Relaxed structures from a DFT study of these cases, among others:
- the reaction Al(CH3)* + F* + Al(CH3)3(g) → Al(CH3)2* + AlF(CH3)2(g) at a top Al atom (originally bonded to 5 F) on α-AlF3(11-20)
- gaseous AlF(CH3)2
- the reaction Al(CH3)* + F* + CH4(g) → Al(CH3)2* + HF(g) at a top Al atom (originally bonded to 5 F) on α-AlF3(11-20)
- the reaction Al* + 3 F* + 2 Al(CH3)3(g) → Al vacancy + 3 AlF(CH3)2(g) at a top Al atom (originally bonded to 5 F) on α-AlF3(11-20)
- a top Al atom (originally bonded to 5 F) carrying 1 CH3 (the surface has 1 F fewer) on α-AlF3(11-20)
- a top Al atom (originally bonded to 5 F) carrying 2 CH3 (the surface has 2 F fewer) on α-AlF3(11-20)
- the etch reaction AlF3(s) + 2 CH4(g) → AlF(CH3)2(g) + 2 HF(g) of bulk AlF3 (R-3c)
- the reaction Al(CH3)2* + F* → Al vacancy + AlF(CH3)2(g) at a top Al atom (originally bonded to 5 F) on α-AlF3(11-20)

They can include metastable forms and reference structures, such as a clean host or a free molecule. Learned potentials proposed many of the starting structures, and made any amorphous part.

A slab (Al32C2F94H6), relaxed in r2SCAN+rVV10 with the first 20 atoms held:
134
Lattice="11.8504 0 0 4.3882 11.694 0 0 0 30" pbc="T T F"
F 0.965 1.328 6.005
F 8.915 1.521 6.021
F 5.028 4.251 6.005
F 12.96 4.435 6.013
F 9.062 7.156 6.022
F 5.164 7.356 6.008
F 13.143 10.1 6.006
F 9.213 10.267 6
F 6.961 2.878 6.901
F 11.018 5.801 6.902
F 15.077 8.724 6.902
F 7.287 11.648 6.902
Al 1.901 1.391 7.354
Al 7.961 1.445 7.357
Al 5.964 4.315 7.354
Al 12.016 4.366 7.356
Al 10.017 7.234 7.358
Al 4.225 7.288 7.354
Al 8.283 10.21 7.353
Al 14.081 10.161 7.354
F 12.883 2.874 7.969
F 5.104 5.803 7.972
F 9.159 8.727 7.973
F 13.208 11.646 7.976
F 6.494 0.762 8.12
F 3.366 2.061 8.137
F 7.431 4.991 8.127
F 2.763 6.59 8.116
F 11.483 7.908 8.128
F 15.549 10.861 8.121
F 10.568 3.716 8.181
F 6.827 9.536 8.163
F 13.496 9.262 8.743
F 8.871 11.111 8.74
F 1.337 0.509 8.77
F 8.569 2.336 8.756
F 5.376 3.428 8.764
F 12.607 5.247 8.76
F 9.434 6.353 8.767
F 4.8 8.186 8.755
F 3.054 4.316 9.238
F 7.116 7.266 9.241
F 11.179 10.171 9.231
F 10.89 1.453 9.25
Al 10.295 11.665 9.645
Al 3.951 2.842 9.663
Al 9.984 2.925 9.704
Al 8.001 5.779 9.657
Al 14.031 5.819 9.673
Al 6.201 8.734 9.7
Al 12.079 8.684 9.657
Al 16.146 11.643 9.66
F 4.936 1.413 10.115
F 8.977 4.35 10.135
F 13.048 7.252 10.111
F 5.253 10.201 10.135
F 3.598 6.437 10.535
F 14.719 11.056 10.535
F 7.305 0.594 10.561
F 2.577 2.209 10.628
F 6.578 5.169 10.56
F 10.686 8.051 10.597
F 7.617 9.358 10.602
F 11.36 3.514 10.704
F 12.739 9.532 11.109
F 9.639 10.824 11.107
F 0.531 0.792 11.175
F 9.315 2.087 11.154
F 4.551 3.669 11.171
F 13.4 4.977 11.153
F 8.622 6.6 11.157
F 5.571 7.883 11.171
F 15.127 8.796 11.52
F 6.926 2.893 11.567
F 11 5.765 11.67
F 7.288 11.64 11.657
Al 7.897 1.445 12.038
Al 5.957 4.336 12.023
Al 14.138 10.189 12.002
Al 1.932 1.386 12.1
Al 10.03 7.205 12.061
Al 4.08 7.268 12.098
Al 8.274 10.191 12.056
Al 12.061 4.401 12.175
F 13.252 11.693 12.446
F 5.029 5.758 12.519
F 9.157 8.698 12.489
F 1.162 2.921 12.583
F 6.414 0.926 12.926
F 2.66 6.818 12.895
F 15.56 10.767 12.925
F 7.367 4.869 12.964
F 11.439 7.763 13.02
F 6.883 9.639 13.017
F 3.441 1.877 13.061
F 11.31 10.229 13.067
F 10.694 3.776 13.169
F 8.475 2.263 13.542
F 1.341 0.629 13.643
F 5.4 3.47 13.62
F 9.424 6.454 13.616
F 4.772 8.089 13.591
F 13.566 9.422 13.559
F 8.95 10.946 13.573
F 12.647 5.244 13.66
F 7.102 7.245 13.742
F 10.867 1.419 13.825
Al 11.981 8.966 14.156
Al 10.569 11.382 14.25
Al 4.324 2.408 14.434
Al 9.885 2.84 14.436
Al 7.95 5.765 14.359
Al 6.222 8.721 14.364
Al 16.09 11.593 14.373
F 8.956 4.35 14.822
F 5.285 10.196 14.822
H 3.875 5.633 14.892
F 7.591 0.078 15.06
F 5.176 1.061 15.079
F 12.603 7.724 15.191
F 10.717 9.645 15.182
Al 13.175 5.935 15.289
F 3.289 3.037 15.517
F 6.997 5.673 15.701
C 3.225 6.053 15.66
F 15.143 11.417 15.705
H 3.503 7.107 15.765
F 7.102 8.717 15.76
F 10.358 2.593 15.987
H 10.828 5.423 16.281
C 11.875 5.271 16.557
H 3.468 5.559 16.603
H 11.981 4.211 16.792
H 12.025 5.813 17.497

A slab (Al32C2F94H6), relaxed in r2SCAN+rVV10 with the first 20 atoms held:
134
Lattice="11.8504 0 0 4.3882 11.694 0 0 0 30" pbc="T T F"
F 0.965 1.328 6.005
F 8.915 1.521 6.021
F 5.028 4.251 6.005
F 12.96 4.435 6.013
F 9.062 7.156 6.022
F 5.164 7.356 6.008
F 13.143 10.1 6.006
F 9.213 10.267 6
F 6.961 2.878 6.901
F 11.018 5.801 6.902
F 15.077 8.724 6.902
F 7.287 11.648 6.902
Al 1.901 1.391 7.354
Al 7.961 1.445 7.357
Al 5.964 4.315 7.354
Al 12.016 4.366 7.356
Al 10.017 7.234 7.358
Al 4.225 7.288 7.354
Al 8.283 10.21 7.353
Al 14.081 10.161 7.354
F 12.881 2.874 7.971
F 5.103 5.803 7.971
F 9.159 8.726 7.973
F 13.209 11.647 7.974
F 6.501 0.766 8.144
F 3.363 2.056 8.147
F 7.434 4.992 8.122
F 2.762 6.597 8.118
F 11.486 7.916 8.125
F 15.553 10.857 8.11
F 10.555 3.706 8.155
F 6.826 9.535 8.154
F 12.602 5.259 8.749
F 1.338 0.503 8.763
F 8.549 2.331 8.762
F 5.375 3.421 8.757
F 9.439 6.352 8.77
F 4.802 8.188 8.752
F 13.497 9.276 8.76
F 8.876 11.1 8.757
F 10.88 1.444 9.218
F 3.054 4.317 9.226
F 7.113 7.262 9.235
F 11.18 10.178 9.246
Al 16.147 11.645 9.648
Al 3.952 2.849 9.673
Al 9.971 2.912 9.679
Al 8.005 5.777 9.658
Al 14.029 5.815 9.672
Al 6.207 8.736 9.69
Al 12.077 8.686 9.657
Al 10.295 11.671 9.666
F 4.938 1.412 10.127
F 8.978 4.341 10.133
F 13.051 7.262 10.116
F 5.25 10.2 10.127
F 3.606 6.419 10.531
F 14.697 11.054 10.506
F 7.302 0.571 10.617
F 2.577 2.224 10.635
F 11.343 3.51 10.65
F 6.602 5.136 10.557
F 10.675 8.063 10.582
F 7.631 9.367 10.587
F 0.526 0.791 11.15
F 9.338 2.043 11.14
F 13.368 4.963 11.118
F 4.575 3.679 11.162
F 8.609 6.633 11.152
F 5.583 7.893 11.161
F 12.694 9.541 11.152
F 9.665 10.842 11.163
F 15.121 8.766 11.476
F 6.928 2.838 11.605
F 10.943 5.76 11.614
F 7.292 11.659 11.636
Al 5.99 4.322 12.041
Al 10.033 7.223 12.048
Al 8.254 10.207 12.049
Al 14.163 10.166 11.962
Al 1.921 1.395 12.108
Al 7.946 1.431 12.07
Al 11.996 4.385 12.117
Al 4.111 7.249 12.083
F 12.918 2.897 12.538
F 5.099 5.785 12.5
F 9.194 8.744 12.495
F 13.249 11.628 12.5
F 15.591 10.762 12.846
F 7.453 4.862 12.931
F 2.706 6.793 12.896
F 11.519 7.773 12.957
F 6.853 9.632 12.978
F 6.579 0.83 13.094
F 3.326 1.924 13.122
F 10.65 3.737 13.14
F 8.531 2.27 13.538
F 12.573 5.317 13.517
F 13.633 9.336 13.522
F 1.306 0.575 13.612
F 5.451 3.522 13.587
F 9.455 6.512 13.608
F 4.779 8.091 13.589
F 8.831 10.99 13.603
F 7.123 7.252 13.713
F 11.169 10.168 13.783
F 3.036 4.256 13.88
F 10.933 1.443 13.979
Al 12.141 8.813 14.174
Al 7.984 5.776 14.335
Al 6.237 8.718 14.349
Al 4.048 2.885 14.43
Al 16.057 11.527 14.35
Al 10.232 11.653 14.435
Al 9.895 2.858 14.525
F 5.293 10.189 14.848
F 4.965 1.418 14.892
F 9.075 4.447 14.857
Al 13.669 5.051 14.973
H 12.394 2.851 15.146
H 14.631 7.435 15.359
F 14.897 11.138 15.459
F 6.959 5.64 15.62
F 11.976 8.148 15.64
F 7.169 8.735 15.711
C 12.442 3.75 15.77
H 11.446 4.216 15.826
C 2.678 6.504 15.917
F 10.815 11.301 15.926
F 9.682 2.281 16.048
F 3.552 3.163 15.986
H 3.695 6.176 16.17
H 12.663 3.411 16.782
H 14.029 6.735 16.86

A slab (Al32C2F94H6), relaxed in r2SCAN+rVV10 with the first 20 atoms held:
134
Lattice="11.8504 0 0 4.3882 11.694 0 0 0 30" pbc="T T F"
F 0.965 1.328 6.005
F 8.915 1.521 6.021
F 5.028 4.251 6.005
F 12.96 4.435 6.013
F 9.062 7.156 6.022
F 5.164 7.356 6.008
F 13.143 10.1 6.006
F 9.213 10.267 6
F 6.961 2.878 6.901
F 11.018 5.801 6.902
F 15.077 8.724 6.902
F 7.287 11.648 6.902
Al 1.901 1.391 7.354
Al 7.961 1.445 7.357
Al 5.964 4.315 7.354
Al 12.016 4.366 7.356
Al 10.017 7.234 7.358
Al 4.225 7.288 7.354
Al 8.283 10.21 7.353
Al 14.081 10.161 7.354
F 12.883 2.876 7.974
F 5.098 5.802 7.97
F 9.158 8.727 7.973
F 13.21 11.646 7.974
F 6.498 0.767 8.139
F 3.366 2.064 8.14
F 10.55 3.693 8.132
F 7.424 4.988 8.146
F 2.768 6.619 8.141
F 11.48 7.918 8.135
F 6.823 9.53 8.144
F 15.55 10.846 8.116
F 12.611 5.269 8.733
F 1.328 0.498 8.758
F 8.549 2.33 8.765
F 5.386 3.42 8.76
F 9.436 6.354 8.772
F 4.802 8.181 8.753
F 13.496 9.274 8.762
F 8.877 11.101 8.756
F 10.863 1.423 9.225
F 3.092 4.345 9.212
F 7.114 7.255 9.24
F 11.188 10.192 9.245
Al 3.957 2.858 9.671
Al 9.977 2.911 9.673
Al 8.011 5.776 9.679
Al 14.028 5.82 9.663
Al 6.215 8.735 9.68
Al 12.071 8.694 9.662
Al 16.14 11.63 9.65
Al 10.294 11.678 9.668
F 4.933 1.416 10.127
F 8.984 4.339 10.133
F 13.038 7.261 10.12
F 5.246 10.184 10.123
F 14.707 11.012 10.533
F 7.298 0.609 10.606
F 2.566 2.234 10.601
F 11.371 3.53 10.58
F 6.618 5.159 10.616
F 3.546 6.435 10.625
F 10.673 8.106 10.61
F 7.637 9.359 10.574
F 0.516 0.761 11.144
F 13.409 4.938 11.077
F 5.567 7.891 11.144
F 9.349 2.048 11.153
F 4.595 3.68 11.165
F 8.621 6.631 11.166
F 12.683 9.539 11.161
F 9.663 10.838 11.158
F 10.988 5.814 11.544
F 6.991 2.904 11.647
F 15.041 8.707 11.564
F 7.282 11.655 11.593
Al 8.244 10.207 12.044
Al 14.128 10.167 11.999
Al 1.912 1.393 12.074
Al 7.947 1.448 12.075
Al 5.983 4.33 12.093
Al 12.022 4.4 12.073
Al 10.052 7.224 12.061
Al 4.146 7.277 12.117
F 12.877 2.861 12.493
F 5.064 5.796 12.511
F 9.168 8.731 12.51
F 13.205 11.622 12.497
F 6.829 9.629 12.942
F 15.554 10.714 12.901
F 6.506 0.91 13.016
F 10.568 3.781 12.953
F 3.32 1.933 13.055
F 7.363 4.911 13.081
F 2.764 6.785 13.142
F 11.491 7.786 13.06
F 12.591 5.237 13.436
F 4.811 8.169 13.534
F 1.33 0.57 13.599
F 8.542 2.186 13.617
F 5.404 3.509 13.611
F 9.477 6.471 13.6
F 13.559 9.355 13.569
F 11.07 10.234 13.648
F 8.783 11.033 13.586
F 10.886 1.404 13.715
F 3.042 4.29 13.792
F 7.086 7.237 13.846
Al 12.026 8.94 14.224
Al 16.079 11.59 14.335
Al 5.816 0.035 14.368
Al 3.941 2.885 14.41
Al 10.016 2.888 14.355
Al 8.069 5.801 14.441
Al 6.267 8.773 14.378
Al 2.553 5.785 14.721
F 9.014 4.309 14.813
F 4.899 1.435 14.894
F 5.237 10.189 14.861
H 5.192 6.049 15.079
C 4.255 6.215 15.616
F 7.352 9.019 15.598
F 14.99 11.428 15.562
H 11.958 6.119 15.7
F 11.075 11.513 15.742
F 10.854 2.819 15.767
F 11.853 8.613 15.793
F 3.265 3.021 15.907
H 4.238 7.268 15.935
C 12.969 5.877 16.024
F 7.531 5.964 15.98
H 12.921 4.846 16.403
H 4.34 5.652 16.551
H 13.218 6.51 16.877

A slab (Al32C2F94H6), relaxed in r2SCAN+rVV10 with the first 20 atoms held:
134
Lattice="11.8504 0 0 4.3882 11.694 0 0 0 30" pbc="T T F"
F 0.965 1.328 6.005
F 8.915 1.521 6.021
F 5.028 4.251 6.005
F 12.96 4.435 6.013
F 9.062 7.156 6.022
F 5.164 7.356 6.008
F 13.143 10.1 6.006
F 9.213 10.267 6
F 6.961 2.878 6.901
F 11.018 5.801 6.902
F 15.077 8.724 6.902
F 7.287 11.648 6.902
Al 1.901 1.391 7.354
Al 7.961 1.445 7.357
Al 5.964 4.315 7.354
Al 12.016 4.366 7.356
Al 10.017 7.234 7.358
Al 4.225 7.288 7.354
Al 8.283 10.21 7.353
Al 14.081 10.161 7.354
F 12.883 2.873 7.969
F 5.104 5.803 7.972
F 9.159 8.727 7.973
F 13.208 11.646 7.976
F 6.494 0.762 8.119
F 3.365 2.062 8.138
F 7.431 4.991 8.126
F 2.764 6.591 8.116
F 11.483 7.908 8.129
F 15.549 10.86 8.122
F 10.569 3.716 8.181
F 6.827 9.536 8.161
F 13.496 9.261 8.743
F 8.872 11.111 8.74
F 1.337 0.509 8.771
F 8.569 2.336 8.756
F 5.376 3.428 8.764
F 12.607 5.247 8.76
F 9.434 6.352 8.767
F 4.8 8.186 8.755
F 3.054 4.316 9.239
F 7.116 7.266 9.24
F 11.18 10.171 9.231
F 10.89 1.453 9.252
Al 10.295 11.666 9.644
Al 3.951 2.842 9.663
Al 9.984 2.924 9.704
Al 8.001 5.779 9.656
Al 14.031 5.82 9.674
Al 6.201 8.734 9.699
Al 12.08 8.684 9.657
Al 16.146 11.643 9.66
F 4.936 1.413 10.115
F 8.977 4.35 10.134
F 13.048 7.252 10.111
F 5.253 10.201 10.135
F 3.598 6.438 10.537
F 14.721 11.056 10.538
F 7.305 0.594 10.561
F 2.577 2.211 10.629
F 6.578 5.169 10.56
F 10.686 8.051 10.596
F 7.617 9.36 10.598
F 11.359 3.515 10.704
F 12.74 9.532 11.109
F 9.64 10.824 11.106
F 0.532 0.79 11.176
F 9.315 2.087 11.154
F 4.551 3.668 11.171
F 13.399 4.977 11.154
F 8.622 6.6 11.157
F 5.572 7.882 11.171
F 15.128 8.798 11.524
F 6.927 2.893 11.567
F 10.999 5.765 11.67
F 7.291 11.644 11.656
Al 7.897 1.445 12.039
Al 5.958 4.335 12.023
Al 14.138 10.189 12.004
Al 1.933 1.387 12.1
Al 10.03 7.205 12.06
Al 4.082 7.268 12.099
Al 8.274 10.192 12.053
Al 12.06 4.401 12.175
F 13.25 11.692 12.448
F 5.029 5.757 12.52
F 9.155 8.698 12.487
F 1.158 2.92 12.581
F 6.415 0.925 12.928
F 2.662 6.819 12.897
F 15.556 10.767 12.934
F 7.368 4.869 12.963
F 11.439 7.762 13.018
F 6.879 9.64 13.009
F 3.435 1.885 13.066
F 11.307 10.227 13.065
F 10.692 3.777 13.17
F 8.474 2.262 13.544
F 1.343 0.629 13.644
F 5.402 3.468 13.62
F 9.424 6.455 13.615
F 4.775 8.088 13.592
F 13.562 9.422 13.561
F 8.946 10.947 13.571
F 12.651 5.239 13.661
F 7.102 7.245 13.738
F 10.866 1.419 13.827
Al 11.977 8.966 14.155
Al 10.565 11.378 14.248
Al 4.326 2.408 14.438
Al 9.885 2.84 14.437
Al 7.95 5.766 14.358
Al 6.228 8.723 14.36
Al 16.095 11.596 14.377
F 8.955 4.352 14.822
F 5.287 10.193 14.821
H 3.873 5.637 14.898
F 7.591 0.063 15.059
F 5.178 1.06 15.079
F 12.6 7.724 15.191
F 10.704 9.638 15.177
Al 13.173 5.936 15.29
F 3.296 3.037 15.526
F 6.999 5.679 15.701
C 3.221 6.056 15.665
F 7.124 8.73 15.746
F 15.173 11.437 15.727
H 3.499 7.11 15.774
F 10.353 2.596 15.989
H 10.827 5.429 16.289
C 11.874 5.27 16.558
H 3.462 5.559 16.608
H 11.976 4.208 16.787
H 12.032 5.807 17.5
